Relaxed surfaces of BSBr (P212121)

Miller indices refer to the conventional cell with roughly a = 4.1 Å, b = 5.3 Å, c = 12.8 Å. A slab's termination, or an adsorbate's site, needn't be the most stable one. Unless it was free, the lattice is the bulk crystal's, which may come from another functional.

A (100) slab (12 B, 12 Br and 12 S atoms), relaxed in r2SCAN+rVV10:
36
Lattice="5.4491 0 0 0 12.9117 0 0 0 26.0416" pbc="T T F"
Br 5.358 7.451 6.89
S 2.466 8.925 7.633
B 0.64 9.035 7.675
B 3.365 10.335 8.299
S 5.191 10.45 8.339
Br 2.803 5.459 8.916
Br 2.633 11.936 9.059
S 0.241 3.979 9.631
B 2.067 3.875 9.696
B 4.792 2.58 10.321
S 2.966 2.471 10.381
Br 5.365 7.438 10.932
Br 0.075 0.984 11.088
S 2.475 8.918 11.658
B 0.649 9.032 11.702
B 3.373 10.332 12.323
S 5.199 10.447 12.364
Br 2.808 5.469 12.945
Br 2.641 11.925 13.096
B 2.076 3.877 13.719
S 0.25 3.991 13.677
B 4.8 2.576 14.34
S 2.974 2.462 14.383
Br 5.374 7.44 14.953
Br 0.084 0.982 15.11
S 2.483 8.927 15.661
B 0.657 9.036 15.72
B 3.382 10.331 16.345
S 5.208 10.435 16.41
Br 2.816 5.48 16.983
Br 2.647 11.915 17.125
B 2.085 3.879 17.742
S 0.258 3.994 17.703
S 2.983 2.469 18.408
B 4.809 2.579 18.367
Br 0.092 0.995 19.152

A (101) slab (12 B, 12 Br and 12 S atoms), relaxed in r2SCAN+rVV10:
36
Lattice="5.4491 0 0 0 13.5147 0 0 0 24.9172" pbc="T T F"
Br 5.368 6.883 6.892
S 2.478 8.067 8.044
B 0.652 8.15 8.125
Br 2.81 4.372 8.25
B 2.074 2.626 8.514
S 0.248 2.748 8.5
S 2.972 1.077 8.725
B 4.797 1.204 8.719
Br 0.084 12.966 8.966
B 3.376 9.198 9.118
S 5.202 9.28 9.204
Br 2.646 10.498 10.321
Br 5.367 5.66 10.761
S 2.477 6.859 11.894
B 0.651 6.954 11.969
Br 2.803 3.187 12.087
S 0.244 1.56 12.344
B 2.069 1.438 12.353
B 4.794 0.014 12.564
S 2.968 13.406 12.573
Br 0.078 11.779 12.83
B 3.375 8.011 12.949
S 5.201 8.107 13.023
Br 2.643 9.306 14.156
Br 5.37 4.468 14.596
S 2.478 5.686 15.713
B 0.651 5.767 15.8
Br 2.808 2 15.951
B 2.073 0.247 16.198
S 0.248 0.374 16.192
S 2.973 12.218 16.417
B 4.799 12.34 16.403
Br 0.085 10.593 16.667
B 3.377 6.816 16.792
S 5.202 6.899 16.873
Br 2.644 8.083 18.025

A (102) slab (16 B, 16 Br and 16 S atoms), relaxed in r2SCAN+rVV10 with the first 16 atoms held:
48
Lattice="5.4491 0 0 0 15.1808 0 0 0 28.2824" pbc="T T F"
S 2.48 4.617 11.744
B 0.654 4.698 11.838
B 3.379 5.476 13.049
S 5.204 5.557 13.143
Br 5.369 1.649 13.741
Br 0.081 9.153 13.881
S 2.97 10.792 14.033
B 4.795 10.913 14.064
B 2.07 12.343 14.219
S 0.245 12.464 14.249
Br 2.805 14.103 14.401
Br 2.644 6.425 14.542
S 2.48 2.517 15.139
B 0.654 2.599 15.234
B 3.379 3.376 16.444
S 5.204 3.458 16.538
Br 5.355 5.895 6.904
S 2.467 6.718 8.334
B 0.642 6.803 8.419
B 3.364 7.573 9.639
S 5.191 7.646 9.734
Br 5.372 3.757 10.337
Br 0.079 11.268 10.444
S 2.967 12.901 10.616
B 4.792 13.027 10.642
B 2.069 14.453 10.802
S 0.243 14.576 10.819
Br 2.805 1.029 10.983
Br 2.636 8.539 11.125
Br 5.369 14.717 17.155
Br 0.083 7.057 17.287
S 2.973 8.697 17.431
B 4.799 8.818 17.475
B 2.072 10.245 17.63
S 0.248 10.367 17.681
Br 2.81 12.005 17.809
Br 2.646 4.323 17.94
S 2.476 0.432 18.545
B 0.649 0.487 18.649
B 3.375 1.256 19.873
S 5.201 1.313 19.973
Br 0.081 4.944 20.7
S 2.972 6.588 20.862
B 4.799 6.702 20.882
B 2.072 8.137 21.036
S 0.247 8.253 21.072
Br 2.804 9.9 21.221
Br 2.643 2.17 21.385

A (103) slab (16 B, 16 Br and 16 S atoms), relaxed in r2SCAN+rVV10:
48
Lattice="5.4491 0 0 0 17.6107 0 0 0 27.3142" pbc="T T F"
Br 5.368 4.944 6.903
S 2.479 5.433 8.478
Br 0.083 12.171 8.516
B 0.655 5.51 8.576
S 2.976 13.76 8.967
B 4.801 13.868 9.026
B 2.079 15.247 9.448
S 0.252 15.358 9.486
Br 5.366 2.142 9.853
B 3.377 6.014 9.925
S 5.203 6.06 10.038
Br 2.811 16.937 9.964
S 2.471 2.705 11.413
B 0.645 2.769 11.511
Br 0.083 9.454 11.468
Br 2.646 6.673 11.569
S 2.971 11.042 11.893
B 4.795 11.151 11.969
B 2.072 12.522 12.392
S 0.247 12.634 12.456
Br 5.365 17.016 12.803
B 3.369 3.293 12.86
Br 2.806 14.214 12.913
S 5.195 3.35 12.961
Br 0.081 6.737 14.401
S 2.471 17.601 14.353
B 0.645 0.047 14.454
Br 2.64 3.935 14.511
S 2.971 8.318 14.858
B 4.797 8.429 14.923
B 2.07 9.801 15.345
S 0.246 9.91 15.421
Br 5.371 14.278 15.745
B 3.37 0.572 15.803
Br 2.808 11.497 15.846
S 5.196 0.636 15.901
S 2.479 14.891 17.277
Br 0.087 4.015 17.35
B 0.652 14.938 17.389
Br 2.642 1.199 17.461
S 2.976 5.593 17.828
B 4.803 5.705 17.866
B 2.076 7.083 18.288
S 0.251 7.191 18.347
B 3.379 15.442 18.738
Br 2.807 8.781 18.798
S 5.204 15.518 18.837
Br 2.644 16.007 20.411
